Relaxed structures: F-43m GaSb(100) on Amm2 BaTiO3(100)

4 cells of GaSb(100) on 5 of BaTiO3(100), with [01-1] along [031]; the film is strained by +4.0% and +3.7% in the plane and −3.6% along its normal. The learned potential PET-MAD placed the film on the substrate, for up to three pairs of terminations. DFT then relaxed up to 6 Å on each side of the interface, with the rest of the substrate held and the rest of the film rigid, and the same atoms of each slab alone.

The strained slab of F-43m GaSb(100) alone (32 Ga and 32 Sb atoms), relaxed in r2SCAN+rVV10:
64
Lattice="-8.0162 4.0134 0 -4.0345 -8.0268 0 0 0 34.56" pbc="T T F"
Ga -4.836 -4.98 6.728
Ga -6.825 1.039 6.729
Sb -9.727 -4.728 6.807
Sb -3.701 -2.722 6.806
Sb -7.962 -1.219 6.808
Sb -1.937 0.788 6.807
Ga -7.85 -5.986 8.406
Ga -11.858 -3.979 8.406
Ga -5.832 -1.973 8.406
Ga -9.841 0.035 8.406
Sb -6.843 -3.979 9.916
Sb -10.849 -1.974 9.915
Sb -4.823 0.033 9.916
Sb -8.834 2.041 9.916
Ga -4.839 -4.985 11.392
Ga -8.847 -2.978 11.392
Ga -2.821 -0.971 11.392
Ga -6.83 1.035 11.392
Sb -5.847 -6.991 12.865
Sb -9.855 -4.985 12.865
Sb -3.83 -2.978 12.865
Sb -7.838 -0.971 12.865
Ga -7.851 -5.988 14.338
Ga -11.86 -3.981 14.338
Ga -5.834 -1.975 14.338
Ga -9.842 0.032 14.338
Sb -6.843 -3.981 15.81
Sb -10.851 -1.975 15.81
Sb -4.826 0.032 15.81
Sb -8.834 2.039 15.81
Ga -4.839 -4.985 17.283
Ga -8.847 -2.978 17.283
Ga -2.821 -0.971 17.283
Ga -6.83 1.035 17.283
Sb -5.847 -6.991 18.756
Sb -9.855 -4.985 18.756
Sb -3.83 -2.978 18.756
Sb -7.838 -0.971 18.756
Ga -7.851 -5.988 20.228
Ga -11.86 -3.981 20.228
Ga -5.834 -1.975 20.228
Ga -9.842 0.032 20.228
Sb -6.843 -3.981 21.701
Sb -10.851 -1.975 21.701
Sb -4.826 0.032 21.701
Sb -8.834 2.039 21.701
Ga -4.839 -4.985 23.174
Ga -8.847 -2.978 23.174
Ga -2.821 -0.971 23.174
Ga -6.83 1.035 23.174
Sb -5.848 -6.995 24.628
Sb -9.853 -4.98 24.631
Sb -3.827 -2.973 24.631
Sb -7.839 -0.975 24.628
Ga -7.848 -5.99 26.15
Ga -9.839 0.03 26.15
Ga -11.862 -3.982 26.154
Ga -5.837 -1.976 26.154
Sb -3.074 -5.868 27.706
Sb -6.597 -4.107 27.707
Sb -5.065 0.152 27.706
Sb -8.588 1.913 27.707
Ga -8.841 -2.978 27.775
Ga -2.816 -0.972 27.775

The interface (25 Ba, 32 Ga, 75 O, 32 Sb and 25 Ti atoms), relaxed in r2SCAN+rVV10:
189
Lattice="-8.0162 4.0134 0 -4.0345 -8.0268 0 0 0 56" pbc="T T F"
O -7.891 -5.929 6.952
O -3.878 -5.929 6.952
O -9.95 -3.867 6.953
O -5.936 -3.867 6.953
O -7.881 -1.916 6.952
O -3.867 -1.916 6.952
O -9.939 0.146 6.953
O -5.926 0.146 6.953
O -1.912 0.146 6.953
O -7.87 2.098 6.952
Ti -6.092 -6.077 7.073
Ti -10.095 -2.063 7.073
Ti -6.081 -2.063 7.073
Ti -2.068 -2.063 7.073
Ti -6.071 1.95 7.073
Ba -12.043 -4.007 8.87
Ba -8.029 -4.007 8.87
Ba -4.016 -4.007 8.87
Ba -8.018 0.006 8.87
Ba -4.005 0.006 8.87
O -5.973 -5.959 8.951
O -9.976 -1.945 8.951
O -5.963 -1.945 8.951
O -1.949 -1.945 8.951
O -5.952 2.068 8.951
O -7.94 -5.962 10.938
O -3.927 -5.962 10.938
O -9.984 -3.913 10.939
O -5.971 -3.913 10.939
O -7.93 -1.949 10.938
O -3.916 -1.949 10.938
O -9.974 0.1 10.939
O -5.96 0.1 10.939
O -1.947 0.1 10.939
O -7.919 2.064 10.938
Ti -6.096 -6.079 10.954
Ti -10.099 -2.066 10.954
Ti -6.086 -2.066 10.954
Ti -2.073 -2.066 10.954
Ti -6.075 1.947 10.954
O -5.981 -5.965 12.919
Ba -12.045 -4.008 12.919
Ba -8.032 -4.008 12.919
Ba -4.019 -4.008 12.919
O -9.984 -1.952 12.919
O -5.97 -1.952 12.919
O -1.957 -1.952 12.919
Ba -8.022 0.005 12.919
Ba -4.008 0.005 12.919
O -5.96 2.062 12.919
Ti -6.077 -6.061 14.905
O -7.961 -5.971 14.905
O -3.948 -5.971 14.905
O -9.995 -3.932 14.905
O -5.982 -3.932 14.905
Ti -10.08 -2.048 14.905
O -7.951 -1.958 14.905
Ti -6.067 -2.048 14.905
O -3.937 -1.958 14.905
Ti -2.054 -2.048 14.905
O -9.985 0.081 14.905
O -5.971 0.081 14.905
O -1.958 0.081 14.905
Ti -6.056 1.965 14.905
O -7.94 2.055 14.905
O -5.981 -5.965 16.891
Ba -12.045 -4.008 16.891
Ba -8.032 -4.008 16.891
Ba -4.019 -4.008 16.891
O -9.984 -1.952 16.891
O -5.97 -1.952 16.891
O -1.957 -1.952 16.891
Ba -8.022 0.005 16.891
Ba -4.008 0.005 16.891
O -5.96 2.062 16.891
Ti -6.077 -6.061 18.877
O -7.961 -5.971 18.877
O -3.948 -5.971 18.877
O -9.995 -3.932 18.877
O -5.982 -3.932 18.877
Ti -10.08 -2.048 18.877
O -7.951 -1.958 18.877
Ti -6.067 -2.048 18.877
O -3.937 -1.958 18.877
Ti -2.054 -2.048 18.877
O -9.985 0.081 18.877
O -5.971 0.081 18.877
O -1.958 0.081 18.877
Ti -6.056 1.965 18.877
O -7.94 2.055 18.877
O -5.982 -5.939 20.837
O -1.987 -1.953 20.838
O -9.953 -1.949 20.835
O -5.96 2.03 20.84
Ba -12.042 -4.01 20.855
Ba -8.06 -4.036 20.858
Ba -3.983 -4.038 20.855
O -5.977 -1.959 20.893
Ba -8.048 0.047 20.858
Ba -3.971 0.044 20.855
Ti -6.02 -2.001 22.716
Ti -6.053 -6.058 22.921
O -7.973 -5.978 22.877
O -3.952 -5.976 22.862
O -10.003 -3.961 22.857
O -1.986 -3.942 22.873
Ti -10.067 -2.033 22.918
Ti -2.04 -2.031 22.927
O -1.959 0.069 22.855
O -7.964 2.034 22.869
Ti -6.04 1.996 22.934
O -5.969 -3.884 22.961
O -4.013 -1.953 22.956
O -7.899 -1.946 22.951
O -5.966 0.009 22.966
O -9.97 -1.956 24.748
O -5.951 -5.991 24.758
Ba -4.003 -4.051 24.847
Ba -12.041 -4.009 24.815
Ba -8.025 -4.01 24.814
O -1.964 -1.938 24.754
Ba -8.041 0.043 24.841
O -5.982 2.08 24.76
Ba -3.976 0.043 24.851
O -5.982 -1.971 25.48
Ga -6.008 -1.973 27.297
Sb -2.9 -5.743 28.319
Sb -7.102 -4.187 28.295
Sb -1.141 -2.21 28.308
Sb -4.949 0.252 28.304
Ga -4.037 -7.991 28.498
Ga -5.059 -4.946 29.888
Ga -8.935 -2.976 29.864
Ga -3.115 -0.968 29.865
Ga -6.998 1.004 29.887
Sb -6.044 -7.003 31.36
Sb -10.041 -4.968 31.359
Sb -4.029 -2.977 31.392
Sb -8.021 -0.967 31.392
Ga -4.033 -7.992 32.857
Ga -8.042 -5.985 32.857
Ga -2.016 -3.978 32.857
Ga -6.024 -1.971 32.857
Sb -3.025 -5.985 34.33
Sb -7.033 -3.978 34.33
Sb -1.008 -1.971 34.33
Sb -5.016 0.035 34.33
Ga -5.029 -4.981 35.803
Ga -9.037 -2.975 35.803
Ga -3.012 -0.968 35.803
Ga -7.02 1.039 35.803
Sb -6.038 -6.988 37.275
Sb -10.046 -4.981 37.275
Sb -4.02 -2.975 37.275
Sb -8.028 -0.968 37.275
Ga -4.033 -7.992 38.748
Ga -8.042 -5.985 38.748
Ga -2.016 -3.978 38.748
Ga -6.024 -1.971 38.748
Sb -3.025 -5.985 40.221
Sb -7.033 -3.978 40.221
Sb -1.008 -1.971 40.221
Sb -5.016 0.035 40.221
Ga -5.029 -4.981 41.693
Ga -9.037 -2.975 41.693
Ga -3.012 -0.968 41.693
Ga -7.02 1.039 41.693
Sb -6.038 -6.988 43.166
Sb -10.046 -4.981 43.166
Sb -4.02 -2.975 43.166
Sb -8.028 -0.968 43.166
Ga -4.033 -7.992 44.639
Ga -8.042 -5.985 44.639
Ga -2.016 -3.978 44.639
Ga -6.024 -1.971 44.639
Sb -3.022 -5.98 46.096
Sb -7.033 -3.982 46.093
Sb -1.008 -1.975 46.093
Sb -5.013 0.04 46.096
Ga -5.032 -4.982 47.619
Ga -9.034 -2.977 47.615
Ga -3.009 -0.97 47.615
Ga -7.023 1.038 47.619
Sb -5.792 -7.113 49.172
Ga -8.036 -5.985 49.24
Sb -10.285 -4.861 49.171
Ga -2.011 -3.979 49.24
Sb -4.259 -2.854 49.171
Sb -7.783 -1.093 49.172

The interface (25 Ba, 32 Ga, 75 O, 32 Sb and 25 Ti atoms), relaxed in r2SCAN+rVV10:
189
Lattice="-8.0162 4.0134 0 -4.0345 -8.0268 0 0 0 60.48" pbc="T T F"
O -7.891 -5.929 7.665
O -3.878 -5.929 7.665
O -9.95 -3.867 7.666
O -5.936 -3.867 7.666
O -7.881 -1.916 7.665
O -3.867 -1.916 7.665
O -9.939 0.146 7.666
O -5.926 0.146 7.666
O -1.912 0.146 7.666
O -7.87 2.098 7.665
Ti -6.092 -6.077 7.786
Ti -10.095 -2.063 7.786
Ti -6.081 -2.063 7.786
Ti -2.068 -2.063 7.786
Ti -6.071 1.95 7.786
Ba -12.043 -4.007 9.583
Ba -8.029 -4.007 9.583
Ba -4.016 -4.007 9.583
Ba -8.018 0.006 9.583
Ba -4.005 0.006 9.583
O -5.973 -5.959 9.665
O -9.976 -1.945 9.665
O -5.963 -1.945 9.665
O -1.949 -1.945 9.665
O -5.952 2.068 9.665
Ti -6.096 -6.079 11.667
O -7.94 -5.962 11.651
O -3.927 -5.962 11.651
O -9.984 -3.913 11.652
O -5.971 -3.913 11.652
Ti -10.099 -2.066 11.667
Ti -6.086 -2.066 11.667
Ti -2.073 -2.066 11.667
O -7.93 -1.949 11.651
O -3.916 -1.949 11.651
O -9.974 0.1 11.652
O -5.96 0.1 11.652
O -1.947 0.1 11.652
Ti -6.075 1.947 11.667
O -7.919 2.064 11.651
O -5.981 -5.965 13.632
Ba -12.045 -4.008 13.632
Ba -8.032 -4.008 13.632
Ba -4.019 -4.008 13.632
O -9.984 -1.952 13.632
O -5.97 -1.952 13.632
O -1.957 -1.952 13.632
Ba -8.022 0.005 13.632
Ba -4.008 0.005 13.632
O -5.96 2.062 13.632
Ti -6.077 -6.061 15.618
O -7.961 -5.971 15.618
O -3.948 -5.971 15.618
O -9.995 -3.932 15.618
O -5.982 -3.932 15.618
Ti -10.08 -2.048 15.618
O -7.951 -1.958 15.618
Ti -6.067 -2.048 15.618
O -3.937 -1.958 15.618
Ti -2.054 -2.048 15.618
O -9.985 0.081 15.618
O -5.971 0.081 15.618
O -1.958 0.081 15.618
Ti -6.056 1.965 15.618
O -7.94 2.055 15.618
O -5.981 -5.965 17.604
Ba -12.045 -4.008 17.604
Ba -8.032 -4.008 17.604
Ba -4.019 -4.008 17.604
O -9.984 -1.952 17.604
O -5.97 -1.952 17.604
O -1.957 -1.952 17.604
Ba -8.022 0.005 17.604
Ba -4.008 0.005 17.604
O -5.96 2.062 17.604
Ti -6.077 -6.061 19.59
O -7.961 -5.971 19.59
O -3.948 -5.971 19.59
O -9.995 -3.932 19.59
O -5.982 -3.932 19.59
Ti -10.08 -2.048 19.59
O -7.951 -1.958 19.59
Ti -6.067 -2.048 19.59
O -3.937 -1.958 19.59
Ti -2.054 -2.048 19.59
O -9.985 0.081 19.59
O -5.971 0.081 19.59
O -1.958 0.081 19.59
Ti -6.056 1.965 19.59
O -7.94 2.055 19.59
O -9.983 -1.933 21.549
O -5.982 -5.991 21.554
Ba -12.014 -3.978 21.562
Ba -8.025 -4.009 21.564
Ba -4.041 -4.031 21.564
O -5.947 -1.952 21.552
O -1.966 -1.959 21.614
Ba -7.991 -0.018 21.561
Ba -4.024 0.038 21.565
O -5.98 2.062 21.551
Ti -2.01 -2.017 23.463
O -7.981 -5.987 23.59
Ti -6.047 -6.042 23.638
O -3.958 -5.977 23.576
O -5.978 -3.956 23.575
O -9.999 -3.941 23.571
Ti -10.051 -2.031 23.619
O -7.956 -1.959 23.57
Ti -6.046 -2.035 23.619
O -3.905 -1.958 23.638
O -9.976 0.104 23.629
O -5.98 0.067 23.575
Ti -6.033 1.983 23.618
O -8.003 2.059 23.633
O -1.953 0.02 23.654
O -5.959 -5.96 25.471
Ba -11.981 -3.966 25.519
Ba -8.009 -3.996 25.507
Ba -4.014 -4.005 25.523
O -9.98 -1.956 25.473
O -5.974 -1.955 25.473
Ba -7.985 -0.03 25.528
Ba -4.03 0.033 25.517
O -5.995 2.063 25.454
O -1.988 -2.032 25.829
Sb -1.881 -1.884 27.853
Sb -4.884 2.152 28.427
Ga -3.553 -2.376 29.924
Ga -9.295 0.483 29.937
Ga -6.905 -5.803 29.974
Ga -10.093 -4.248 29.962
Sb -5.363 -3.977 31.131
Sb -9.427 -1.951 31.119
Sb -3.383 -0.045 31.275
Sb -7.488 1.98 31.28
Ga -3.414 -5.034 32.687
Ga -7.399 -2.964 32.652
Ga -5.41 1.009 32.7
Ga -1.391 -0.972 32.773
Sb -4.422 -7.006 34.187
Sb -8.43 -4.999 34.187
Sb -2.405 -2.993 34.187
Sb -6.413 -0.986 34.187
Ga -6.426 -6.003 35.66
Ga -10.434 -3.996 35.66
Ga -4.409 -1.989 35.66
Ga -8.417 0.017 35.66
Sb -5.417 -3.996 37.133
Sb -9.425 -1.989 37.133
Sb -3.4 0.017 37.133
Sb -7.408 2.024 37.133
Ga -3.413 -4.999 38.605
Ga -7.421 -2.993 38.605
Ga -1.396 -0.986 38.605
Ga -5.404 1.021 38.605
Sb -4.422 -7.006 40.078
Sb -8.43 -4.999 40.078
Sb -2.405 -2.993 40.078
Sb -6.413 -0.986 40.078
Ga -6.426 -6.003 41.551
Ga -10.434 -3.996 41.551
Ga -4.409 -1.989 41.551
Ga -8.417 0.017 41.551
Sb -5.417 -3.996 43.024
Sb -9.425 -1.989 43.024
Sb -3.4 0.017 43.024
Sb -7.408 2.024 43.024
Ga -3.413 -4.999 44.496
Ga -7.421 -2.993 44.496
Ga -1.396 -0.986 44.496
Ga -5.404 1.021 44.496
Sb -4.422 -7.006 45.969
Sb -8.43 -4.999 45.969
Sb -2.405 -2.993 45.969
Sb -6.413 -0.986 45.969
Ga -10.415 -4.004 47.445
Ga -4.389 -1.997 47.445
Ga -6.445 -5.993 47.451
Ga -8.435 0.027 47.451
Sb -5.419 -3.991 48.934
Sb -9.43 -1.988 48.936
Sb -3.405 0.019 48.936
Sb -7.409 2.029 48.934
Ga -3.69 -5.543 50.264
Ga -7.148 -2.444 50.269
Ga -1.122 -0.437 50.269
Ga -5.681 0.477 50.264
Sb -4.459 -6.979 52.223
Sb -6.45 -0.959 52.223

The strained slab of F-43m GaSb(100) alone (32 Ga and 32 Sb atoms), relaxed in r2SCAN+rVV10:
64
Lattice="-8.0162 4.0134 0 -4.0345 -8.0268 0 0 0 38.4" pbc="T T F"
Sb -6.646 -4.332 7.123
Sb -9.242 0.485 7.21
Ga -5.438 -5.593 8.955
Ga -8.381 -4.122 8.956
Ga -2.389 -2.114 8.958
Ga -7.41 0.398 8.957
Sb -3.903 -3.865 10.333
Sb -7.906 -1.861 10.335
Sb -1.876 0.15 10.317
Sb -5.896 2.16 10.315
Ga -5.907 -2.869 11.824
Ga -9.915 -0.862 11.82
Ga -3.9 1.127 11.829
Ga -7.888 3.173 11.839
Sb -6.913 -4.875 13.314
Sb -10.921 -2.868 13.314
Sb -4.896 -0.862 13.314
Sb -8.904 1.145 13.314
Ga -4.909 -5.878 14.787
Ga -8.917 -3.872 14.787
Ga -2.892 -1.865 14.787
Ga -6.9 0.142 14.787
Sb -3.901 -3.872 16.26
Sb -7.909 -1.865 16.26
Sb -1.883 0.142 16.26
Sb -5.891 2.148 16.26
Ga -5.905 -2.868 17.732
Ga -9.913 -0.862 17.732
Ga -3.887 1.145 17.732
Ga -7.895 3.152 17.732
Sb -6.913 -4.875 19.205
Sb -10.921 -2.868 19.205
Sb -4.896 -0.862 19.205
Sb -8.904 1.145 19.205
Ga -4.909 -5.878 20.678
Ga -8.917 -3.872 20.678
Ga -2.892 -1.865 20.678
Ga -6.9 0.142 20.678
Sb -3.901 -3.872 22.15
Sb -7.909 -1.865 22.15
Sb -1.883 0.142 22.15
Sb -5.891 2.148 22.15
Ga -5.905 -2.868 23.623
Ga -9.913 -0.862 23.623
Ga -3.887 1.145 23.623
Ga -7.895 3.152 23.623
Sb -6.913 -4.875 25.096
Sb -10.921 -2.868 25.096
Sb -4.896 -0.862 25.096
Sb -8.904 1.145 25.096
Ga -4.928 -5.869 26.578
Ga -8.898 -3.88 26.572
Ga -2.873 -1.873 26.572
Ga -6.919 0.151 26.578
Sb -3.902 -3.867 28.061
Sb -7.913 -1.864 28.063
Sb -1.888 0.143 28.063
Sb -5.893 2.153 28.061
Ga -5.631 -2.32 29.396
Ga -10.189 -1.405 29.39
Ga -4.164 0.601 29.39
Ga -7.622 3.7 29.396
Sb -10.958 -2.842 31.35
Sb -4.933 -0.835 31.35
